Relaxed structures: R-3m LiPb(11-20) on Fm-3m LiBr(100)

5 cells of LiPb(11-20) on 6 of LiBr(100), with [1-10-4] along [01-3]; the film is strained by +3.5% and −2.3% in the plane and −0.4% along its normal. The learned potential PET-MAD placed the film on the substrate, for up to three pairs of terminations. DFT then relaxed up to 6 Å on each side of the interface, with the rest of the substrate held and the rest of the film rigid, and the same atoms of each slab alone.

The interface (42 Br, 67 Li and 25 Pb atoms), relaxed in r2SCAN+rVV10:
134
Lattice="3.8478 7.6956 0 -7.6956 7.6956 0 0 0 43.2" pbc="T T F"
Br -1.922 5.768 6.748
Br 1.925 5.768 6.748
Br -5.77 9.615 6.748
Br -1.922 9.615 6.748
Br 1.925 9.615 6.748
Br -1.922 13.463 6.748
Li -3.846 3.849 6.983
Li 0.002 3.849 6.983
Li -7.694 7.697 6.983
Li -3.846 7.697 6.983
Li 0.002 7.697 6.983
Li -3.846 11.545 6.983
Li -1.912 1.931 9.462
Br 0.002 3.845 9.546
Li -5.76 5.779 9.462
Li -1.912 5.779 9.462
Li 1.936 5.779 9.462
Br -3.846 7.692 9.546
Br 0.002 7.692 9.546
Li -5.76 9.627 9.462
Li -1.912 9.627 9.462
Br -3.846 11.54 9.546
Br 0.002 11.54 9.546
Br -3.846 15.388 9.546
Li 0 0 12.229
Br -1.924 1.924 12.229
Li -3.848 3.848 12.229
Li 0 3.848 12.229
Br -5.772 5.772 12.229
Br -1.924 5.772 12.229
Br 1.924 5.772 12.229
Li -3.848 7.696 12.229
Li 0 7.696 12.229
Br -5.772 9.62 12.229
Br -1.924 9.62 12.229
Li -3.848 11.543 12.229
Br 0 0 14.949
Li -1.924 1.924 14.949
Br -3.848 3.848 14.949
Br 0 3.848 14.949
Li -5.772 5.772 14.949
Li -1.924 5.772 14.949
Li 1.924 5.772 14.949
Br -3.848 7.696 14.949
Br 0 7.696 14.949
Li -5.772 9.62 14.949
Li -1.924 9.62 14.949
Br -3.848 11.543 14.949
Li 0 0 17.67
Br -1.924 1.924 17.67
Li -3.848 3.848 17.67
Li 0 3.848 17.67
Br -5.772 5.772 17.67
Br -1.924 5.772 17.67
Br 1.924 5.772 17.67
Li -3.848 7.696 17.67
Li 0 7.696 17.67
Br -5.772 9.62 17.67
Br -1.924 9.62 17.67
Li -3.848 11.543 17.67
Br -0.001 7.694 20.339
Br -3.85 11.544 20.347
Li -1.898 1.912 20.402
Br -0.024 3.837 20.412
Br -3.817 3.854 20.403
Li -5.739 5.785 20.399
Li -1.948 5.789 20.404
Li 1.932 5.777 20.395
Br -7.666 7.7 20.409
Br -3.875 7.684 20.413
Li -5.8 9.608 20.404
Li -1.956 9.604 20.389
Li -0.019 7.716 22.915
Li -3.853 11.553 22.93
Br 1.976 5.774 23.017
Br -1.98 9.627 23.003
Li 0.022 3.951 23.137
Li -0.008 11.44 23.055
Li -3.828 15.342 23.203
Br -5.682 5.694 23.276
Br -1.861 5.839 23.268
Li -3.861 7.728 23.333
Br 1.867 9.537 23.252
Br -5.865 9.671 23.291
Li -1.562 6.808 26.236
Li 0.927 2.228 26.285
Li -4.774 5.385 26.3
Li 1.481 8.521 26.288
Pb 1.122 5.338 26.576
Pb -4.138 8.363 26.556
Pb -1.227 9.956 26.554
Pb -3.62 14.663 26.595
Pb -1.948 3.851 26.65
Li -3.9 11.463 26.69
Pb -0.947 1.808 28.869
Pb -3.255 6.426 28.897
Pb -0.249 8.054 28.928
Li -5.928 8.093 28.99
Li -2.984 9.64 29.049
Pb -5.663 11.113 29.005
Pb -2.537 12.719 28.951
Li -0.615 5.036 29.087
Li 2.39 6.557 29.068
Li 0.119 11.138 29.073
Li 0.728 2.281 31.501
Pb -1.966 3.82 31.501
Li -4.659 5.359 31.501
Pb 1.113 5.36 31.501
Li -1.581 6.899 31.501
Pb -4.274 8.438 31.501
Li 1.497 8.438 31.501
Pb -1.196 9.977 31.501
Li -3.889 11.516 31.501
Pb -3.505 14.594 31.501
Li -0.432 4.605 33.925
Li 2.646 6.145 33.925
Li -5.819 7.684 33.925
Li -2.741 9.223 33.925
Li 0.337 10.762 33.925
Pb -0.821 1.525 34.022
Pb -3.129 6.143 34.022
Pb -0.051 7.682 34.022
Pb -5.438 10.76 34.022
Pb -2.36 12.299 34.022
Li 0.729 2.282 36.474
Pb -1.965 3.821 36.458
Li -4.657 5.36 36.474
Pb 1.114 5.36 36.458
Li -1.579 6.899 36.474
Pb -4.273 8.439 36.458
Li 1.499 8.438 36.474
Pb -1.195 9.978 36.458
Li -3.888 11.517 36.474
Pb -3.504 14.595 36.458

The strained slab of R-3m LiPb(11-20) alone (25 Li and 25 Pb atoms), relaxed in r2SCAN+rVV10:
50
Lattice="3.8478 7.6956 0 -7.6956 7.6956 0 0 0 23.04" pbc="T T F"
Li 0.816 2.1 6.555
Pb -1.877 3.647 6.562
Li -4.565 5.177 6.561
Pb 1.192 5.189 6.564
Li -1.499 6.715 6.561
Pb -4.192 8.268 6.565
Li 1.583 8.255 6.554
Pb -1.113 9.809 6.565
Li -3.801 11.337 6.559
Pb -3.418 14.427 6.569
Pb -0.966 1.814 9.023
Pb -3.278 6.436 9.028
Pb -0.2 7.975 9.023
Pb -5.587 11.055 9.024
Pb -2.505 12.59 9.025
Li -0.613 4.956 9.059
Li 2.465 6.491 9.058
Li -5.993 8.034 9.06
Li -2.916 9.572 9.059
Li 0.169 11.105 9.058
Li 0.747 2.239 11.531
Pb -1.947 3.779 11.531
Li -4.64 5.318 11.531
Pb 1.131 5.318 11.531
Li -1.562 6.857 11.531
Pb -4.255 8.396 11.531
Li 1.516 8.396 11.531
Pb -1.177 9.935 11.531
Li -3.871 11.474 11.531
Pb -3.486 14.552 11.531
Li -0.414 4.564 13.955
Li 2.665 6.103 13.955
Li -5.8 7.642 13.955
Li -2.722 9.181 13.955
Li 0.356 10.72 13.955
Pb -0.802 1.483 14.052
Pb -3.11 6.101 14.052
Pb -0.032 7.64 14.052
Pb -5.419 10.718 14.052
Pb -2.341 12.257 14.052
Li 0.748 2.24 16.505
Pb -1.946 3.779 16.488
Li -4.639 5.318 16.505
Pb 1.132 5.318 16.488
Li -1.56 6.857 16.505
Pb -4.255 8.397 16.488
Li 1.518 8.397 16.505
Pb -1.176 9.936 16.488
Li -3.869 11.475 16.505
Pb -3.485 14.553 16.488
